Relaxed point defects in BeO (P63mc)

Each is one defect in a periodic cell, named by the atoms that it adds and removes. Nearby atoms may have rearranged, and its site needn't be the most stable one. Unless it was free, the lattice is the bulk crystal's, which may come from another functional.

One interstitial Cu atom (Be52CuO52, charge +1), loosely relaxed in r2SCAN:
105
Lattice="6.7263 6.9901 0 -2.6905 9.3202 0 4.0358 2.33 8.7397" pbc="T T T"
Be 1.36 3.907 0.001
Be 0.013 6.191 0
Be 2.661 6.215 0.002
Be 1.381 8.542 0.002
Be 2.691 10.875 -0.001
Be 5.367 10.906 0.002
Be 1.324 13.177 0.003
Cu 6.721 6.967 0.942
O 0.01 6.198 1.648
O 1.372 8.538 1.65
O 4.024 8.562 1.65
O 5.374 10.9 1.649
O 1.353 3.903 1.651
O 4.018 3.866 1.653
O 5.25 6.146 1.719
O 2.667 6.214 1.65
O -1.213 8.48 1.712
O 6.73 8.683 1.691
O 0.023 10.877 1.653
O 2.692 10.875 1.65
O 4.027 13.188 1.651
Be 2.685 3.111 2.187
Be 1.343 5.439 2.188
Be 3.96 5.398 2.213
Be 0.072 7.725 2.214
Be 2.689 7.763 2.188
Be 1.369 10.087 2.188
Be 4.035 10.121 2.188
Be 6.727 10.176 2.209
Be 2.672 12.413 2.188
Be 5.387 12.43 2.19
Be 5.271 7.833 2.284
Be -1.228 10.146 2.283
Be 4.021 14.628 2.291
O 2.686 3.104 3.838
O 1.344 5.438 3.835
O 2.697 7.765 3.833
O 1.346 10.094 3.839
O 4.038 10.101 3.837
O 6.727 10.121 3.846
O 2.685 12.428 3.838
O 5.381 12.433 3.836
O 4.011 5.424 3.855
O 0.021 7.754 3.853
O 5.374 7.774 3.857
O 8.08 7.769 3.862
O 4.032 14.745 3.861
Be 1.345 3.895 4.374
Be 4.029 3.882 4.372
Be 2.678 6.216 4.377
Be 5.364 6.207 4.375
Be 1.353 8.536 4.372
Be 4.021 8.551 4.383
Be 6.723 8.566 4.372
Be 0.013 10.882 4.381
Be 2.693 10.873 4.359
Be 5.383 10.884 4.372
Be 4.038 13.185 4.386
Be 6.731 13.198 4.382
Be 5.396 15.517 4.375
O 4.037 3.89 6.024
O 2.682 6.225 6.018
O 5.386 6.22 6.012
O 1.343 8.54 6.013
O 4.032 8.54 6.014
O 9.412 8.543 6.024
O 6.72 8.551 6.009
O 2.698 10.869 6.016
O 5.389 10.878 6.014
O 8.071 10.884 6.016
O 4.043 13.2 6.017
O 6.725 13.202 6.027
O 5.379 15.525 6.012
Be 2.681 3.12 6.51
Be 4.033 5.47 6.514
Be 8.041 7.75 6.51
Be 5.379 7.77 6.547
Be 1.348 10.083 6.505
Be 4.066 10.084 6.513
Be 6.732 10.102 6.548
Be 2.701 12.432 6.51
Be 4.034 14.752 6.548
Be 2.686 7.772 6.553
Be 5.388 12.425 6.557
Be 8.069 12.435 6.555
Be 6.724 14.752 6.552
O 6.717 5.426 8.201
O 4.035 5.506 8.168
O 8.011 7.732 8.165
O 2.686 7.782 8.205
O 5.38 7.767 8.195
O 4.098 10.066 8.167
O 6.741 10.093 8.202
O 9.395 10.117 8.166
O 2.717 12.436 8.166
O 5.387 12.421 8.21
O 8.075 12.437 8.209
O 6.716 14.758 8.208
O 8.069 17.06 8.161
Be 4.039 4.037 8.607
Be 9.284 8.476 8.562
Be 2.825 10.804 8.58
Be 8.055 10.894 8.736
Be 4.059 13.209 8.737
Be 8.063 15.512 8.735

One interstitial Cu atom (Be52CuO52, charge +3, atomic moments summing to 1.9 μB), loosely relaxed in r2SCAN:
105
Lattice="6.7263 6.9901 0 -2.6905 9.3202 0 4.0358 2.33 8.7397" pbc="T T T"
Be 1.371 3.928 0.014
Be 0 6.205 0.012
Be 2.68 6.227 0.013
Be 1.363 8.549 0.019
Be 4 8.564 0.046
Be 2.69 10.868 0.024
Be 5.354 10.916 0.014
Be 1.343 13.184 0.019
Be 4.025 13.151 0.049
Be 0.046 10.879 0.053
Cu 4.034 16.134 0.669
O -0.002 6.22 1.649
O 2.7 6.215 1.649
O 6.732 8.513 1.629
O 1.346 3.884 1.66
O 4.035 3.886 1.665
O 1.335 8.543 1.664
O 4.039 8.546 1.678
O -0.001 10.866 1.696
O 2.687 10.87 1.681
O 5.382 10.876 1.661
O 4.031 13.208 1.688
O 5.425 6.219 1.87
O -1.395 8.551 1.882
Be 2.693 3.121 2.2
Be 4.001 5.42 2.19
Be 1.348 5.451 2.194
Be 0.029 7.737 2.195
Be 2.681 7.759 2.197
Be 1.357 10.088 2.205
Be 4.035 10.109 2.204
Be 6.729 10.182 2.214
Be 2.681 12.418 2.202
Be 5.392 12.43 2.206
Be 5.294 7.804 2.322
Be -1.267 10.132 2.336
Be 4.029 14.642 2.412
O 1.343 5.441 3.837
O 4.035 5.446 3.845
O -0.001 7.763 3.847
O 2.688 7.768 3.835
O 6.732 10.098 3.828
O 5.384 12.426 3.849
O 2.694 3.109 3.866
O 5.377 7.79 3.892
O 8.078 7.791 3.926
O 1.343 10.107 3.907
O 4.034 10.101 3.865
O 2.693 12.42 3.872
O 4.032 14.721 3.963
Be 4.041 3.908 4.342
Be 2.712 10.878 4.323
Be 1.34 3.907 4.361
Be 2.679 6.219 4.37
Be 5.374 6.217 4.413
Be 1.344 8.509 4.352
Be 4.015 8.538 4.387
Be 6.706 8.572 4.401
Be -0.005 10.9 4.368
Be 5.397 10.884 4.363
Be 4.055 13.174 4.421
Be 6.728 13.197 4.383
Be 5.39 15.508 4.405
O 4.041 3.926 6.01
O 2.679 6.225 6.023
O 5.387 6.221 6.047
O 1.335 8.516 6.01
O 4.028 8.521 6.02
O 6.694 8.56 6.027
O 5.422 10.877 6.008
O 8.076 10.89 6.023
O 6.723 13.2 6.038
O 5.374 15.504 6.035
O 9.398 8.552 6.147
O 2.714 10.871 6.141
O 4.041 13.187 6.06
Be 1.348 10.02 6.339
Be 2.696 3.226 6.449
Be 4.029 5.51 6.53
Be 7.908 7.677 6.489
Be 4.197 10.014 6.479
Be 2.684 12.524 6.458
Be 2.685 7.754 6.565
Be 5.366 7.758 6.577
Be 6.747 10.109 6.571
Be 5.4 12.422 6.577
Be 8.064 12.448 6.567
Be 4.029 14.741 6.581
Be 6.715 14.728 6.576
Be 9.292 8.496 7.848
Be 2.817 10.82 7.856
O 8.017 7.732 8.145
O 4.098 10.072 8.143
O 8.071 17.064 8.129
O 6.715 5.414 8.233
O 4.032 5.527 8.187
O 2.673 7.792 8.217
O 5.383 7.782 8.219
O 6.75 10.104 8.219
O 9.45 10.101 8.184
O 2.66 12.421 8.194
O 5.377 12.42 8.229
O 8.078 12.423 8.226
O 6.727 14.756 8.227
Be 4.04 4.104 8.651

One interstitial Cu atom (Be52CuO52, charge -1), loosely relaxed in r2SCAN:
105
Lattice="6.7263 6.9901 0 -2.6905 9.3202 0 4.0358 2.33 8.7397" pbc="T T T"
Be 1.347 8.527 0.003
Be -0.02 10.856 0.006
Be 2.682 10.892 0.001
Be 5.369 10.909 0.001
Be 4.027 13.241 0.016
Be -1.353 8.541 0.112
O 6.234 8.91 1.435
O 4.812 6.485 1.456
O 1.341 3.819 1.627
O 4.005 3.9 1.636
O 2.544 6.188 1.65
Cu 6.588 7.088 1.594
O 3.827 8.714 1.631
O 2.661 10.96 1.648
O 5.297 11.005 1.65
O 0.054 6.076 1.656
O -0.87 8.232 1.709
O 1.432 8.536 1.652
O 0.043 10.821 1.659
O 4.049 13.244 1.669
Be 6.646 10.175 2.147
Be 2.679 3.049 2.169
Be 1.336 5.334 2.183
Be 3.923 5.456 2.15
Be 2.681 7.757 2.172
Be 5.041 8.001 2.208
Be 1.4 10.087 2.18
Be 3.984 10.21 2.173
Be 2.685 12.499 2.18
Be 5.381 12.457 2.194
Be 0.3 7.564 2.256
Be -1.058 9.772 2.261
Be 4.423 14.693 2.271
O 2.709 3.082 3.825
O 1.365 5.389 3.839
O 4.05 5.432 3.806
O 2.72 7.751 3.836
O 5.347 7.797 3.817
O 1.39 10.081 3.84
O 4.042 10.118 3.838
O 6.735 10.084 3.8
O 2.707 12.436 3.836
O 0.109 7.695 3.903
O 8.171 7.706 3.891
O 5.407 12.421 3.855
O 4.125 14.704 3.897
Be 4.051 3.886 4.346
Be 5.427 6.206 4.293
Be 6.761 8.512 4.292
Be 1.354 3.85 4.352
Be 2.706 6.199 4.356
Be 1.395 8.531 4.4
Be 4.032 8.561 4.391
Be 0.046 10.855 4.381
Be 2.707 10.885 4.378
Be 5.397 10.863 4.367
Be 4.062 13.18 4.403
Be 6.763 13.158 4.411
Be 5.458 15.482 4.412
O 4.045 3.894 5.985
O 2.692 6.222 5.993
O 5.405 6.213 5.969
O 1.365 8.546 6.033
O 4.039 8.546 6.015
O 6.734 8.535 5.967
O 9.435 8.543 6.009
O 2.696 10.877 6.021
O 5.391 10.863 6.012
O 8.067 10.87 5.986
O 4.049 13.181 6.036
O 6.738 13.186 6.044
O 5.411 15.504 6.034
Be 2.689 3.115 6.509
Be 4.05 5.461 6.502
Be 5.395 7.76 6.522
Be 8.069 7.753 6.512
Be 6.734 10.078 6.534
Be 4.045 14.743 6.542
Be 2.699 7.772 6.564
Be 1.354 10.104 6.573
Be 4.04 10.097 6.566
Be 2.69 12.426 6.564
Be 5.391 12.409 6.572
Be 8.086 12.42 6.55
Be 6.749 14.749 6.573
O 4.033 5.514 8.115
O 8.012 7.731 8.129
O 9.368 10.133 8.099
O 6.723 5.42 8.194
O 2.682 7.797 8.197
O 5.378 7.756 8.167
O 4.05 10.085 8.185
O 6.722 10.084 8.18
O 5.382 12.417 8.212
O 2.681 12.458 8.186
O 8.067 12.455 8.189
O 6.726 14.765 8.212
O 8.037 17.086 8.192
Be 3.956 3.983 8.66
Be 5.377 6.206 8.708
Be 4.045 8.534 8.739
Be 6.702 8.533 8.73
Be 9.294 8.578 8.672
Be 8.043 10.905 8.72
Be 5.365 15.534 8.722

One interstitial Cu atom (Be52CuO52, charge -3), loosely relaxed in r2SCAN:
105
Lattice="6.7263 6.9901 0 -2.6905 9.3202 0 4.0358 2.33 8.7397" pbc="T T T"
Be 4.179 8.59 0.019
Be 1.365 13.184 0.01
Be 4.093 13.223 0.02
Be 5.418 10.685 0.067
Be -1.766 9.038 0.278
O 5.516 9.205 0.555
O 1.331 3.832 1.646
Cu 6.764 8.384 1.557
O 4.024 3.839 1.669
O 0.038 6.164 1.681
O 2.669 6.163 1.683
O 5.301 6.187 1.693
O -1.248 8.358 1.73
O 1.333 8.505 1.679
O 0.101 10.814 1.651
O 2.724 10.859 1.653
O 4.011 13.231 1.674
O 3.843 8.483 1.834
O 5.334 11.032 1.807
Be 2.666 3.028 2.174
Be 1.346 5.379 2.176
Be 4 5.383 2.191
Be 0.052 7.678 2.19
Be 2.602 7.711 2.249
Be 1.418 10.053 2.175
Be 4.074 10.065 2.22
Be 2.705 12.402 2.177
Be 5.368 12.499 2.228
Be 4.032 14.782 2.198
Be -1.129 9.879 2.267
Be 6.627 10.247 2.346
Be 5.098 7.697 2.361
Be 6.733 8.544 3.664
O 2.69 3.058 3.828
O 1.359 5.417 3.834
O 4.032 5.398 3.842
O 1.396 10.053 3.827
O 2.709 12.399 3.829
O 4.043 14.756 3.84
O 0.035 7.729 3.872
O 2.657 7.726 3.905
O 5.292 7.704 3.936
O 8.177 7.674 3.89
O 4.058 10.078 3.892
O 6.726 10.196 3.947
O 5.385 12.462 3.877
Be 4.042 3.845 4.334
Be 1.349 3.878 4.389
Be 2.688 6.188 4.384
Be 5.406 6.194 4.389
Be 1.354 8.515 4.422
Be 4.022 8.528 4.45
Be 0.035 10.806 4.366
Be 2.717 10.831 4.376
Be 5.38 10.885 4.444
Be 4.054 13.214 4.362
Be 6.739 13.189 4.391
Be 5.406 15.5 4.413
O 4.057 3.85 5.949
O 2.708 6.201 5.995
O 5.458 6.209 5.972
O 2.714 10.825 5.989
O 8.087 10.884 5.98
O 4.083 13.214 5.966
O 6.735 13.209 6.008
O 5.41 15.498 6.045
O 6.771 17.779 5.95
O 1.37 8.524 6.065
O 4.047 8.513 6.063
O 5.392 10.881 6.061
O 6.769 8.547 6.159
Be 2.663 3.021 6.401
Be 4.102 5.461 6.447
Be 2.766 12.383 6.454
Be 8.075 12.425 6.535
Be 2.722 7.735 6.62
Be 5.455 7.78 6.563
Be 8.07 7.761 6.556
Be 1.383 10.092 6.6
Be 4.063 10.074 6.641
Be 6.762 10.063 6.592
Be 5.402 12.415 6.573
Be 4.064 14.741 6.562
Be 6.751 14.749 6.589
O 9.313 9.862 7.901
O 4.221 5.532 7.96
O 2.878 12.4 7.966
O 7.972 12.503 8.093
O 6.783 5.408 8.21
O 2.714 7.746 8.242
O 5.434 7.741 8.233
O 8.08 7.707 8.239
O 4.176 10.005 8.195
O 5.419 12.416 8.208
O 6.749 14.772 8.229
O 8.085 17.103 8.238
Be 3.864 3.868 8.341
O 6.785 10.106 8.255
Be 5.418 6.189 8.694
Be 4.067 8.536 8.739
Be 6.752 8.546 8.728
Be 9.418 8.538 8.721
Be 5.4 10.824 8.736
Be 4.057 13.157 8.703
Be 6.736 13.207 8.726

One interstitial Cu atom (Be52CuO52, charge -2, atomic moments summing to 0.7 μB), loosely relaxed in r2SCAN:
105
Lattice="6.7263 6.9901 0 -2.6905 9.3202 0 4.0358 2.33 8.7397" pbc="T T T"
Be 0.013 6.174 0.009
Be -1.334 8.54 0
Be 1.378 8.515 0.009
Be -0.026 10.833 0.005
Be 1.351 13.174 0.012
Be 4.067 13.163 0.016
Be 4.194 8.587 0.053
Be 5.418 10.681 0.058
O 5.561 9.194 0.548
O 5.346 6.22 1.65
Cu 6.808 8.519 1.608
O 1.323 3.869 1.652
O 4.027 3.856 1.668
O 0.019 6.191 1.676
O 2.682 6.179 1.676
O -1.276 8.431 1.661
O 1.324 8.512 1.673
O 0.129 10.833 1.668
O 2.724 10.867 1.658
O 4.009 13.243 1.668
O 3.853 8.5 1.81
O 5.326 11.044 1.8
Be 2.669 3.052 2.186
Be 1.352 5.415 2.183
Be 4.022 5.404 2.18
Be 0.029 7.708 2.199
Be 2.611 7.723 2.241
Be 1.428 10.064 2.188
Be 4.064 10.082 2.229
Be 2.7 12.412 2.182
Be 5.349 12.511 2.238
Be 4.035 14.797 2.179
Be 5.131 7.725 2.336
Be -1.104 9.933 2.288
Be 6.63 10.34 2.368
Be 6.747 8.531 3.713
O 2.69 3.067 3.838
O 1.355 5.421 3.836
O 4.04 5.405 3.835
O 1.398 10.057 3.836
O 2.704 12.403 3.836
O 4.048 14.756 3.828
O 0.021 7.731 3.858
O 2.659 7.732 3.892
O 5.293 7.71 3.924
O 4.054 10.082 3.897
O 6.725 10.197 3.95
O 5.375 12.461 3.888
O 5.497 16.985 3.905
Be 4.042 3.853 4.342
Be 1.357 3.879 4.405
Be 2.687 6.194 4.375
Be 5.409 6.199 4.378
Be 1.35 8.512 4.41
Be 4.018 8.527 4.439
Be 0.04 10.812 4.375
Be 2.713 10.84 4.379
Be 5.373 10.884 4.45
Be 4.04 13.213 4.376
Be 6.734 13.188 4.393
Be 5.402 15.493 4.421
O 4.054 3.856 5.972
O 2.696 6.198 5.988
O 5.459 6.215 5.964
O 2.706 10.828 6.008
O 8.09 10.87 6.003
O 4.052 13.197 6.003
O 6.723 13.193 6.013
O 5.4 15.487 6.048
O 6.766 17.774 5.96
O 1.359 8.505 6.05
O 4.04 8.519 6.068
O 6.765 8.54 6.142
O 5.38 10.869 6.074
Be 2.668 3.009 6.432
Be 4.095 5.483 6.43
Be 8.062 7.752 6.549
Be 2.729 12.385 6.49
Be 8.069 12.414 6.547
Be 2.71 7.723 6.609
Be 5.451 7.779 6.552
Be 1.362 10.059 6.568
Be 4.054 10.068 6.591
Be 6.761 10.054 6.59
Be 5.39 12.412 6.581
Be 4.053 14.738 6.569
Be 6.737 14.732 6.586
O 4.215 5.564 7.944
O 9.385 9.844 7.946
O 2.751 12.364 8.069
O 7.969 12.482 8.115
O 6.758 5.403 8.219
O 2.708 7.733 8.239
O 8.08 7.701 8.233
O 5.415 7.773 8.233
O 4.055 10.066 8.22
O 5.376 12.408 8.217
O 6.73 14.75 8.227
O 8.106 17.035 8.214
Be 3.919 3.922 8.307
O 6.76 10.103 8.251
Be 5.41 6.208 8.698
Be 9.429 8.49 8.699
Be 6.754 8.551 8.729
Be 6.72 13.194 8.734

One interstitial Cu atom (Be52CuO52, atomic moments summing to 0.8 μB), loosely relaxed in r2SCAN:
105
Lattice="6.7263 6.9901 0 -2.6905 9.3202 0 4.0358 2.33 8.7397" pbc="T T T"
Be 1.366 8.553 0.008
Be 2.691 10.894 0.01
Cu 6.154 6.617 0.825
O 0.007 6.217 1.647
O 2.698 6.214 1.648
O 1.357 3.895 1.656
O 4.031 3.896 1.657
O -1.307 8.54 1.694
O 1.367 8.547 1.659
O 4.043 8.56 1.656
O 6.746 8.572 1.693
O 0.013 10.877 1.658
O 2.691 10.889 1.661
O 5.39 10.875 1.651
O 4.05 13.201 1.661
Be 2.694 3.105 2.182
Be 1.347 5.45 2.177
Be 0.029 7.761 2.188
Be 2.711 7.763 2.186
Be -1.316 10.111 2.216
Be 1.356 10.1 2.186
Be 4.04 10.114 2.184
Be 6.736 10.118 2.186
Be 2.691 12.443 2.184
Be 5.396 12.418 2.184
Be 3.964 5.405 2.299
O 5.308 6.163 2.352
Be 5.317 7.838 2.355
Be 4.068 14.651 2.379
O 1.327 5.454 3.823
O 0.024 7.759 3.829
O 2.71 7.763 3.835
O 1.345 10.1 3.849
O 4.036 10.113 3.831
O 6.73 10.118 3.827
O 2.697 12.443 3.829
O 5.39 12.415 3.837
O 2.681 3.083 3.851
O 8.078 7.766 3.872
O 3.916 5.378 3.953
O 5.376 7.874 3.953
O 4.127 14.699 3.96
Be 1.327 3.91 4.335
Be 5.362 6.209 4.256
Be 1.361 8.518 4.341
Be 2.709 10.893 4.34
Be 4.034 3.869 4.384
Be 2.657 6.211 4.412
Be 4.019 8.576 4.417
Be 6.728 8.586 4.392
Be 0 10.868 4.367
Be 5.388 10.877 4.37
Be 4.061 13.173 4.418
Be 6.722 13.202 4.372
Be 5.421 15.514 4.396
O 4.073 3.887 6
O 5.39 6.224 6.016
O 1.355 8.499 5.964
O 6.719 8.571 6.017
O 2.729 10.886 5.97
O 5.388 10.879 6.022
O 8.038 10.917 5.957
O 4.052 13.189 6.041
O 6.72 13.211 6.024
O 5.396 15.521 6.019
O 2.679 6.217 6.051
O 9.421 8.548 6.106
O 4.017 8.558 6.051
Be 2.679 3.251 6.426
Be 1.46 10.023 6.434
Be 4.058 5.456 6.539
Be 7.969 7.711 6.48
Be 5.371 7.767 6.548
Be 2.713 12.428 6.54
Be 4.029 14.751 6.546
Be 2.694 7.756 6.575
Be 4.058 10.105 6.559
Be 6.728 10.117 6.551
Be 5.391 12.428 6.57
Be 8.059 12.449 6.567
Be 6.735 14.754 6.556
Be 9.351 8.561 7.905
O 1.501 9.943 7.996
O 9.342 10.296 7.987
O 8.009 7.742 8.096
O 6.741 5.444 8.208
O 4.061 5.451 8.203
O 2.715 7.74 8.217
O 5.389 7.774 8.206
O 4.077 10.104 8.208
O 6.733 10.11 8.203
O 2.749 12.45 8.17
O 5.399 12.434 8.217
O 8.053 12.465 8.215
O 6.732 14.768 8.208
Be 4.051 3.898 8.679
Be 5.397 6.224 8.737
Be 4.049 8.54 8.736
Be 6.738 8.554 8.734
Be 2.736 10.874 8.676
Be 8.059 10.908 8.726
Be 4.061 13.22 8.736
Be 9.43 13.198 8.738
Be 8.095 15.513 8.726
Be 5.391 15.556 8.737

One interstitial Cu atom (Be52CuO52, charge +2, atomic moments summing to 1 μB), relaxed in r2SCAN:
105
Lattice="6.7263 6.9901 0 -2.6905 9.3202 0 4.0358 2.33 8.7397" pbc="T T T"
Be 1.367 3.92 0.02
Be -0.002 6.205 0.014
Be 2.687 6.224 0.014
Be 1.355 8.547 0.022
Be 4.013 8.552 0.04
Be 0.028 10.867 0.048
Be 2.688 10.864 0.023
Be 5.36 10.907 0.02
Be 1.345 13.185 0.017
Be 4.027 13.161 0.015
Cu 4.039 16.068 0.672
O -0.002 6.228 1.649
O 2.705 6.22 1.648
O 1.352 3.905 1.662
O 4.038 3.893 1.662
O 1.337 8.547 1.664
O 4.043 8.554 1.673
O 6.729 8.612 1.679
O -0.003 10.877 1.691
O 2.685 10.875 1.678
O 5.376 10.896 1.664
O 4.03 13.22 1.671
O 5.415 6.227 1.89
O -1.379 8.56 1.908
Be 2.691 3.129 2.198
Be 4.028 5.44 2.199
Be 1.351 5.457 2.193
Be 0.004 7.759 2.202
Be 2.69 7.763 2.191
Be 1.348 10.094 2.202
Be 4.038 10.114 2.199
Be 6.73 10.163 2.214
Be 2.684 12.429 2.195
Be 5.387 12.442 2.198
Be 5.332 7.815 2.305
Be -1.302 10.145 2.316
Be 4.03 14.667 2.405
O 1.345 5.447 3.842
O 2.696 7.767 3.829
O 6.73 10.117 3.847
O 5.38 12.434 3.848
O 2.693 3.112 3.864
O 4.029 5.444 3.86
O 0.004 7.757 3.854
O 5.381 7.797 3.897
O 8.074 7.799 3.926
O 1.342 10.107 3.895
O 4.034 10.105 3.862
O 2.694 12.423 3.866
O 4.03 14.724 3.966
Be 4.039 3.908 4.349
Be 1.345 8.503 4.344
Be 2.708 10.88 4.333
Be 1.339 3.909 4.364
Be 2.685 6.217 4.372
Be 5.372 6.221 4.408
Be 4.022 8.54 4.379
Be 6.708 8.582 4.401
Be -0.007 10.9 4.37
Be 5.397 10.892 4.364
Be 4.05 13.181 4.42
Be 6.728 13.201 4.383
Be 5.391 15.514 4.394
O 4.042 3.917 6.012
O 2.684 6.216 6.028
O 1.34 8.489 5.978
O 4.028 8.521 6.017
O 6.693 8.562 6.032
O 5.417 10.878 6.012
O 8.078 10.891 6.025
O 6.721 13.193 6.04
O 5.376 15.506 6.034
O 5.384 6.22 6.052
O 9.392 8.552 6.123
O 2.718 10.871 6.117
O 4.04 13.188 6.06
Be 1.345 9.991 6.362
Be 2.696 3.218 6.477
Be 4.031 5.492 6.545
Be 7.924 7.688 6.485
Be 4.181 10.021 6.477
Be 2.684 12.518 6.484
Be 2.686 7.747 6.559
Be 5.366 7.759 6.578
Be 6.747 10.11 6.571
Be 5.395 12.42 6.578
Be 8.066 12.443 6.571
Be 4.029 14.744 6.58
Be 6.717 14.725 6.565
Be 9.322 8.48 7.869
Be 2.784 10.798 7.872
O 8.067 16.991 8.01
O 8.023 7.731 8.142
O 4.091 10.068 8.139
O 6.717 5.414 8.233
O 4.034 5.504 8.2
O 2.681 7.776 8.211
O 5.383 7.779 8.22
O 6.744 10.103 8.219
O 9.442 10.094 8.183
O 2.662 12.41 8.193
O 5.375 12.417 8.228
O 8.078 12.42 8.227
O 6.723 14.742 8.219
Be 4.034 4.077 8.726
